Relaxed structures: P63/mcm Y5Ge3(10-10) on P4/mbm Hf3Si2(110)

2 cells of Y5Ge3(10-10) on 3 of Hf3Si2(110), with [1-21-3] along [1-11]; the film is strained by +4.3% and −4.8% in the plane and +0.1% along its normal. The learned potential PET-MAD placed the film on the substrate, for up to three pairs of terminations. DFT then relaxed up to 6 Å on each side of the interface, with the rest of the substrate held and the rest of the film rigid, and the same atoms of each slab alone.

The interface (24 Ge, 54 Hf, 36 Si and 40 Y atoms), relaxed in r2SCAN+rVV10:
154
Lattice="3.6444 9.8803 0 -10.9331 0 0 0 0 40.96" pbc="T T F"
Si -7.292 6.186 6.538
Si -3.647 6.186 6.538
Si -0.003 6.186 6.538
Si -7.29 8.633 6.537
Si -3.646 8.633 6.537
Si -0.002 8.633 6.537
Hf -9.115 0.688 6.691
Hf -5.47 0.688 6.691
Hf -1.826 0.688 6.691
Hf -9.113 4.252 6.688
Hf -5.469 4.252 6.688
Hf -1.824 4.252 6.688
Si -7.291 2.47 7.666
Si -3.646 2.47 7.666
Si -0.002 2.47 7.666
Hf -5.467 7.409 8.197
Hf -1.823 7.409 8.197
Hf 1.821 7.409 8.197
Hf -7.291 0.009 9.02
Hf -3.647 0.009 9.02
Hf -0.002 0.009 9.02
Hf -7.292 4.93 9.019
Hf -3.647 4.93 9.019
Hf -0.003 4.93 9.019
Hf -9.112 2.471 9.75
Hf -5.468 2.471 9.75
Hf -1.823 2.471 9.75
Si -7.288 7.41 10.249
Si -3.643 7.41 10.249
Si 0.001 7.41 10.249
Si -7.289 1.248 11.473
Si -3.644 1.248 11.473
Si 0 1.248 11.473
Si -7.289 3.692 11.473
Si -3.644 3.692 11.473
Si 0 3.692 11.473
Hf -5.467 5.699 11.473
Hf -1.822 5.699 11.473
Hf 1.822 5.699 11.473
Hf -5.467 9.122 11.473
Hf -1.822 9.122 11.473
Hf 1.822 9.122 11.473
Si -7.289 7.41 12.695
Si -3.644 7.41 12.695
Si 0 7.41 12.695
Hf -9.111 2.47 13.185
Hf -5.467 2.47 13.185
Hf -1.822 2.47 13.185
Hf -7.289 0 13.943
Hf -3.644 0 13.943
Hf 0 0 13.943
Hf -7.289 4.94 13.943
Hf -3.644 4.94 13.943
Hf 0 4.94 13.943
Hf -5.474 7.416 14.697
Hf -1.816 7.405 14.697
Hf 1.823 7.41 14.717
Si -7.295 2.473 15.173
Si -3.638 2.468 15.172
Si 0 2.47 15.207
Hf -5.461 0.739 16.371
Hf -9.112 0.767 16.423
Hf -1.822 0.758 16.437
Hf -9.112 4.182 16.439
Hf -5.471 4.202 16.373
Hf -1.821 4.175 16.42
Si -7.297 6.198 16.439
Si -3.636 6.187 16.408
Si -3.652 8.635 16.408
Si 0.009 8.622 16.437
Si 0.006 6.176 16.468
Si -7.294 8.645 16.468
Si -7.228 2.474 17.595
Si -3.702 2.468 17.594
Si -0.003 2.471 17.692
Hf -5.44 7.401 18.12
Hf -1.848 7.421 18.119
Hf 1.823 7.41 18.224
Hf -7.29 0.02 18.828
Hf -3.635 4.922 18.827
Hf -3.704 0.001 18.851
Hf -7.228 4.938 18.857
Hf -10.859 0.042 18.966
Hf -0.081 4.9 18.969
Hf -1.997 2.428 19.571
Hf -8.941 2.507 19.564
Hf -5.464 2.477 19.628
Si -7.165 7.421 20.208
Si -3.648 7.411 20.205
Si -0.125 7.405 20.208
Y -5.461 5.067 21.51
Y -1.81 9.789 21.507
Y 1.801 5.573 21.561
Y 1.844 9.258 21.559
Y -1.849 5.229 21.67
Y -5.436 9.592 21.664
Ge -3.322 2.142 22.036
Ge -7.584 2.821 22.005
Y 0.003 2.475 22.128
Ge -6.931 7.215 22.763
Ge -0.365 7.621 22.764
Y -3.614 7.427 22.952
Ge -6.916 0.005 24.187
Ge -0.512 0.333 24.165
Y -5.46 2.484 24.244
Ge 0.516 4.622 24.165
Ge -4.025 4.978 24.192
Y -3.69 0 24.621
Y -7.245 4.957 24.624
Y 1.823 7.42 24.708
Y -9.118 1.877 25.171
Y -1.818 3.081 25.165
Y -1.715 6.638 25.311
Y -5.567 8.191 25.3
Y -0.866 0.038 27.028
Ge -3.725 1.821 27.027
Ge -7.205 3.14 27.025
Y 0.872 4.92 27.026
Y -4.51 4.978 27.028
Ge -7.37 6.762 27.027
Ge 0.083 8.08 27.025
Y -2.773 9.861 27.026
Y -9.128 1.842 28.831
Y -1.797 3.113 28.829
Y -1.84 6.782 28.831
Y -5.441 8.053 28.829
Y -3.644 0.008 29.459
Y -5.466 2.478 29.457
Y -7.289 4.948 29.459
Y 1.823 7.418 29.457
Ge -0.498 0.284 29.866
Ge 0.508 4.675 29.865
Ge -4.143 5.225 29.866
Ge -3.136 9.616 29.865
Ge -3.159 2.174 31.673
Ge -7.756 2.782 31.669
Ge -6.803 7.114 31.673
Ge -0.467 7.722 31.669
Y -9.106 0.006 31.852
Y 0.006 2.479 31.869
Y -1.817 4.947 31.852
Y -3.638 7.42 31.869
Y -5.459 0.61 32.512
Y -5.46 4.343 32.51
Y 1.829 5.55 32.512
Y 1.829 9.283 32.51
Ge -0.013 0.593 34.23
Ge 0.021 4.363 34.229
Ge -3.657 5.533 34.23
Ge -3.624 9.303 34.229
Y -8.615 2.196 34.461
Y -2.317 2.761 34.46
Y -1.326 7.136 34.461
Y -5.961 7.701 34.46

The strained slab of P63/mcm Y5Ge3(10-10) alone (24 Ge and 40 Y atoms), relaxed in r2SCAN+rVV10:
64
Lattice="3.6444 9.8803 0 -10.9331 0 0 0 0 25.92" pbc="T T F"
Y -5.533 0.554 6.553
Y -5.408 4.411 6.555
Y 1.755 5.495 6.553
Y 1.882 9.349 6.555
Y -9.117 0 6.937
Y -1.827 4.94 6.939
Y 0.01 2.479 7.101
Y -3.632 7.421 7.102
Ge -3.205 2.173 7.214
Ge -7.73 2.778 7.211
Ge -6.85 7.112 7.214
Ge -0.441 7.718 7.211
Ge -0.477 0.288 9.081
Ge 0.474 4.67 9.08
Ge -4.122 5.229 9.081
Ge -3.17 9.611 9.08
Y -3.648 0.006 9.462
Y -5.465 2.48 9.504
Y -7.293 4.946 9.463
Y 1.823 7.42 9.503
Y -9.118 1.832 10.103
Y -1.814 3.118 10.103
Y -1.829 6.773 10.103
Y -5.459 8.058 10.102
Y -0.869 0.036 11.92
Ge -3.729 1.819 11.919
Ge -7.208 3.138 11.917
Y 0.869 4.918 11.918
Y -4.513 4.976 11.92
Ge -7.373 6.76 11.919
Ge 0.08 8.078 11.917
Y -2.776 9.859 11.918
Y -9.131 1.84 13.723
Y -1.8 3.111 13.721
Y -1.843 6.78 13.723
Y -5.445 8.051 13.721
Y -5.469 2.476 14.349
Y 1.82 7.416 14.349
Y -3.648 0.006 14.351
Y -7.292 4.946 14.351
Ge -0.502 0.282 14.758
Ge 0.505 4.673 14.757
Ge -4.146 5.223 14.758
Ge -3.139 9.614 14.757
Ge -3.162 2.172 16.565
Ge -7.759 2.78 16.561
Ge -6.807 7.112 16.565
Ge -0.47 7.72 16.561
Y -9.109 0.004 16.744
Y -1.82 4.945 16.744
Y 0.003 2.477 16.761
Y -3.642 7.418 16.761
Y -5.462 0.608 17.404
Y -5.463 4.341 17.402
Y 1.826 5.548 17.404
Y 1.826 9.281 17.402
Ge -0.016 0.591 19.122
Ge 0.017 4.361 19.121
Ge -3.66 5.531 19.122
Ge -3.627 9.301 19.121
Y -8.618 2.194 19.353
Y -2.32 2.759 19.352
Y -1.329 7.134 19.353
Y -5.964 7.699 19.352

The interface (24 Ge, 54 Hf, 36 Si and 40 Y atoms), relaxed in r2SCAN+rVV10:
154
Lattice="3.6444 9.8803 0 -10.9331 0 0 0 0 43.2" pbc="T T F"
Si -7.289 2.47 7.321
Si -3.644 2.47 7.321
Si 0 2.47 7.321
Hf -9.113 0.759 8.419
Hf -5.468 0.759 8.419
Hf -1.824 0.759 8.419
Hf -9.114 4.182 8.418
Hf -5.469 4.182 8.418
Hf -1.825 4.182 8.418
Si -7.29 6.208 8.467
Si -3.646 6.208 8.467
Si -0.002 6.208 8.467
Si -7.288 8.614 8.464
Si -3.644 8.614 8.464
Si 0 8.614 8.464
Si -7.29 2.47 9.675
Si -3.646 2.47 9.675
Si -0.002 2.47 9.675
Hf -5.467 7.413 10.121
Hf -1.822 7.413 10.121
Hf 1.822 7.413 10.121
Hf -7.291 0.004 10.908
Hf -3.646 0.004 10.908
Hf -0.002 0.004 10.908
Hf -7.291 4.935 10.906
Hf -3.647 4.935 10.906
Hf -0.003 4.935 10.906
Hf -9.112 2.472 11.652
Hf -5.468 2.472 11.652
Hf -1.823 2.472 11.652
Si -7.288 7.411 12.15
Si -3.643 7.411 12.15
Si 0.001 7.411 12.15
Si -7.289 1.248 13.361
Si -3.644 1.248 13.361
Si 0 1.248 13.361
Si -7.289 3.692 13.361
Si -3.644 3.692 13.361
Si 0 3.692 13.361
Hf -5.467 5.699 13.361
Hf -1.822 5.699 13.361
Hf 1.822 5.699 13.361
Hf -5.467 9.122 13.361
Hf -1.822 9.122 13.361
Hf 1.822 9.122 13.361
Si -7.289 7.41 14.584
Si -3.644 7.41 14.584
Si 0 7.41 14.584
Hf -9.111 2.47 15.073
Hf -5.467 2.47 15.073
Hf -1.822 2.47 15.073
Hf -7.289 0 15.831
Hf -3.644 0 15.831
Hf 0 0 15.831
Hf -7.289 4.94 15.831
Hf -3.644 4.94 15.831
Hf 0 4.94 15.831
Hf -5.476 7.401 16.596
Hf -1.812 7.419 16.596
Hf 1.822 7.41 16.633
Si -7.29 2.482 17.049
Si -3.643 2.458 17.049
Si 0 2.47 17.058
Hf -5.469 0.738 18.276
Hf -1.816 0.737 18.305
Hf -9.115 0.764 18.268
Hf -9.117 4.203 18.305
Hf -5.464 4.202 18.276
Hf -1.818 4.176 18.268
Si -3.632 6.2 18.299
Si -3.657 8.62 18.299
Si -7.299 6.189 18.371
Si -0.004 6.204 18.374
Si -7.285 8.616 18.373
Si 0.01 8.631 18.371
Si -3.688 2.438 19.453
Si -7.246 2.502 19.453
Si 0 2.47 19.475
Hf -5.419 7.398 20.065
Hf -1.87 7.422 20.065
Hf 1.822 7.41 20.158
Hf -7.363 0.015 20.698
Hf -3.57 4.924 20.698
Hf -10.745 0.01 20.789
Hf -0.188 4.93 20.789
Hf -7.195 4.954 20.84
Hf -0.093 9.867 20.84
Hf -1.882 2.374 21.295
Hf -9.051 2.566 21.295
Hf -5.467 2.47 21.404
Ge -5.774 0.095 22.914
Ge -5.159 4.844 22.914
Ge 1.556 5.078 22.885
Ge 2.088 9.742 22.884
Y -3.644 7.41 23.1
Y -8.874 0.158 23.53
Y -2.058 4.781 23.53
Y 0 2.469 23.729
Y -7.286 6.987 23.685
Y -0.003 7.833 23.684
Y -3.639 1.705 24.081
Y -7.294 3.234 24.081
Y -4.668 5.008 25.819
Y 0.991 5.064 25.821
Ge -1.917 6.77 25.782
Ge -5.372 8.049 25.781
Y -2.62 9.811 25.819
Y 2.654 9.755 25.82
Ge -9.177 1.836 25.939
Ge -1.755 3.103 25.938
Y -7.305 6.765 27.575
Y 0.017 8.055 27.574
Y -3.678 1.846 27.652
Y -7.254 3.094 27.652
Y 0 2.469 28.241
Y -1.823 4.939 28.243
Y -3.644 7.409 28.241
Y -5.468 9.879 28.243
Ge -5.96 0.28 28.674
Ge -4.97 4.662 28.674
Ge 1.328 5.22 28.674
Ge 2.318 9.602 28.674
Ge -8.615 2.19 30.294
Ge -2.315 2.751 30.295
Ge -1.326 7.13 30.294
Ge -5.959 7.691 30.295
Y -3.644 -0.001 30.727
Y -5.47 2.468 30.723
Y -7.288 4.94 30.727
Y 1.819 7.408 30.723
Y 0.028 0.637 31.348
Y -3.617 5.577 31.348
Y -0.023 4.298 31.352
Y -3.667 9.238 31.352
Y -8.238 2.431 33.131
Y -2.693 2.504 33.13
Y -6.338 7.444 33.13
Y -0.95 7.371 33.131
Ge -5.431 0.625 33.152
Ge -5.503 4.315 33.15
Ge 1.858 5.566 33.152
Ge 1.786 9.255 33.15
Y 0.072 0.652 35.145
Y -3.572 5.592 35.145
Y -0.077 4.289 35.156
Y -3.722 9.229 35.156
Y -5.467 2.47 35.529
Y -7.292 4.933 35.534
Y 1.822 7.41 35.529
Y -0.003 9.873 35.534
Ge -8.438 2.225 35.934
Ge -2.493 2.7 35.931
Ge -1.15 7.165 35.934
Ge -6.138 7.64 35.931

The strained slab of P63/mcm Y5Ge3(10-10) alone (24 Ge and 40 Y atoms), relaxed in r2SCAN+rVV10:
64
Lattice="3.6444 9.8803 0 -10.9331 0 0 0 0 25.92" pbc="T T F"
Ge -6.176 0.212 6.475
Ge -4.759 4.726 6.475
Ge 1.112 5.152 6.475
Ge 2.53 9.666 6.475
Y 0 2.469 6.994
Y -1.824 4.938 6.975
Y -3.645 7.409 6.994
Y -5.468 9.879 6.975
Y -3.734 1.817 7.302
Y -7.2 3.119 7.302
Y -7.378 6.757 7.302
Y 0.089 8.059 7.302
Y -6.293 0.067 9.304
Ge -9.169 1.834 9.31
Ge -1.765 3.103 9.31
Y -4.642 4.87 9.303
Y 0.995 5.007 9.304
Ge -1.881 6.774 9.31
Ge -5.41 8.043 9.31
Y 2.647 9.811 9.303
Y -3.664 1.839 11.095
Y -7.271 3.1 11.094
Y -7.309 6.779 11.095
Y 0.018 8.04 11.094
Y -0.001 2.468 11.717
Y -1.824 4.938 11.719
Y -3.646 7.408 11.717
Y -5.469 9.878 11.719
Ge -5.962 0.279 12.15
Ge -4.972 4.661 12.15
Ge 1.327 5.219 12.15
Ge 2.317 9.602 12.15
Ge -8.616 2.189 13.771
Ge -2.316 2.75 13.771
Ge -1.327 7.129 13.771
Ge -5.96 7.69 13.771
Y -5.471 2.467 14.199
Y -7.29 4.939 14.204
Y 1.817 7.408 14.199
Y -0.001 9.879 14.204
Y 0.027 0.636 14.824
Y -0.024 4.297 14.828
Y -3.618 5.577 14.824
Y -3.669 9.238 14.828
Ge -5.432 0.625 16.628
Y -8.24 2.43 16.607
Y -2.695 2.503 16.606
Ge -5.504 4.315 16.626
Ge 1.857 5.565 16.628
Y -6.339 7.444 16.606
Y -0.951 7.37 16.607
Ge 1.785 9.255 16.626
Y 0.071 0.651 18.622
Y -0.079 4.288 18.632
Y -3.573 5.591 18.622
Y -3.723 9.229 18.632
Y -5.468 2.469 19.005
Y -7.293 4.932 19.01
Y 1.82 7.409 19.005
Y -0.005 9.872 19.01
Ge -8.44 2.224 19.41
Ge -2.494 2.699 19.407
Ge -1.151 7.165 19.41
Ge -6.139 7.639 19.407

The interface (24 Ge, 54 Hf, 36 Si and 40 Y atoms), relaxed in r2SCAN+rVV10:
154
Lattice="3.6444 9.8803 0 -10.9331 0 0 0 0 40.96" pbc="T T F"
Si -7.292 6.186 6.575
Si -3.647 6.186 6.575
Si -0.003 6.186 6.575
Si -7.29 8.633 6.574
Si -3.646 8.633 6.574
Si -0.002 8.633 6.574
Hf -9.115 0.688 6.729
Hf -5.47 0.688 6.729
Hf -1.826 0.688 6.729
Hf -9.113 4.252 6.726
Hf -5.469 4.252 6.726
Hf -1.824 4.252 6.726
Si -7.291 2.47 7.703
Si -3.646 2.47 7.703
Si -0.002 2.47 7.703
Hf -5.467 7.409 8.235
Hf -1.823 7.409 8.235
Hf 1.821 7.409 8.235
Hf -7.291 0.009 9.057
Hf -3.647 0.009 9.057
Hf -0.002 0.009 9.057
Hf -7.292 4.93 9.057
Hf -3.647 4.93 9.057
Hf -0.003 4.93 9.057
Hf -9.112 2.471 9.787
Hf -5.468 2.471 9.787
Hf -1.823 2.471 9.787
Si -7.288 7.41 10.286
Si -3.643 7.41 10.286
Si 0.001 7.41 10.286
Si -7.289 1.248 11.51
Si -3.644 1.248 11.51
Si 0 1.248 11.51
Si -7.289 3.692 11.51
Si -3.644 3.692 11.51
Si 0 3.692 11.51
Hf -5.467 5.699 11.51
Hf -1.822 5.699 11.51
Hf 1.822 5.699 11.51
Hf -5.467 9.122 11.51
Hf -1.822 9.122 11.51
Hf 1.822 9.122 11.51
Si -7.289 7.41 12.732
Si -3.644 7.41 12.732
Si 0 7.41 12.732
Hf -9.111 2.47 13.222
Hf -5.467 2.47 13.222
Hf -1.822 2.47 13.222
Hf -7.289 0 13.98
Hf -3.644 0 13.98
Hf 0 0 13.98
Hf -7.289 4.94 13.98
Hf -3.644 4.94 13.98
Hf 0 4.94 13.98
Hf -5.466 7.41 14.742
Hf -1.815 7.411 14.72
Hf 1.833 7.41 14.748
Si -7.293 2.471 15.232
Si -3.658 2.464 15.217
Si 0.003 2.466 15.224
Si -3.636 6.178 16.445
Si 0.016 6.169 16.419
Si -3.635 8.645 16.44
Hf -5.476 0.75 16.486
Hf -9.115 0.758 16.474
Hf -1.817 0.757 16.48
Hf -9.105 4.188 16.483
Hf -5.485 4.189 16.477
Hf -1.839 4.162 16.452
Si -7.285 6.179 16.507
Si -7.285 8.638 16.488
Si 0.028 8.647 16.459
Si -3.712 2.449 17.652
Si -7.322 2.496 17.686
Si 0.012 2.475 17.665
Hf -1.741 7.397 18.035
Hf -5.387 7.435 18.129
Hf 1.814 7.379 18.18
Hf -0.148 4.869 18.852
Hf -0.08 0.097 18.985
Hf -3.714 4.917 18.957
Hf 0.084 9.844 19.03
Hf -3.702 9.856 18.958
Hf -7.219 4.99 19.136
Hf -1.937 2.493 19.498
Hf -5.549 2.39 19.578
Hf -9.082 2.507 19.665
Si -3.294 7.432 20.012
Si -7.129 7.565 20.043
Si -0.081 7.229 20.185
Ge 1.254 4.917 21.142
Ge -5.21 4.475 21.297
Ge -1.929 0.474 21.375
Ge -7.047 1.073 21.459
Y -2.074 5.484 21.696
Y -5.063 7.172 21.937
Y -9.764 0.238 21.961
Y -1.459 8.829 22.013
Y 2.111 7.536 22.149
Y -0.433 2.853 22.234
Y -4.097 2.15 22.518
Y -7.674 3.607 22.642
Ge -2.639 7.119 24.24
Y -1.602 0.336 24.328
Y 0.315 5.372 24.319
Y -7.108 0.411 24.351
Ge -9.752 2.147 24.428
Ge -2.353 3.569 24.356
Y -5.124 5.184 24.373
Ge -6.113 8.417 24.363
Y -0.645 8.423 25.961
Y -4.329 2.192 26.103
Y -7.981 7.098 26.054
Y -7.909 3.444 26.191
Y -9.774 0.358 26.747
Y -0.662 2.828 26.745
Y -2.486 5.298 26.747
Y -4.307 7.768 26.745
Ge -1.988 0.081 27.177
Ge -6.623 0.639 27.177
Ge -5.633 5.021 27.177
Ge 0.666 5.579 27.177
Ge -9.277 2.549 28.798
Ge -2.977 3.11 28.798
Ge -1.988 7.489 28.798
Ge -6.622 8.05 28.798
Y -4.306 0.359 29.231
Y -6.133 2.828 29.227
Y -7.951 5.299 29.231
Y 1.156 7.768 29.227
Y -0.635 0.997 29.851
Y -0.685 4.657 29.856
Y -4.279 5.937 29.851
Y -4.33 9.598 29.856
Y -8.901 2.79 31.635
Y -3.356 2.864 31.634
Y -1.612 7.73 31.635
Y -7 7.804 31.634
Ge -6.093 0.985 31.656
Ge -6.165 4.675 31.654
Ge 1.196 5.925 31.656
Ge 1.124 9.615 31.654
Y -0.59 1.011 33.649
Y -4.234 5.951 33.649
Y -0.74 4.648 33.659
Y -4.384 9.589 33.659
Y -4.31 0.352 34.038
Y -6.13 2.829 34.032
Y -7.955 5.292 34.038
Y 1.159 7.769 34.032
Ge -9.101 2.584 34.438
Ge -3.156 3.059 34.435
Ge -1.812 7.525 34.438
Ge -6.8 7.999 34.435
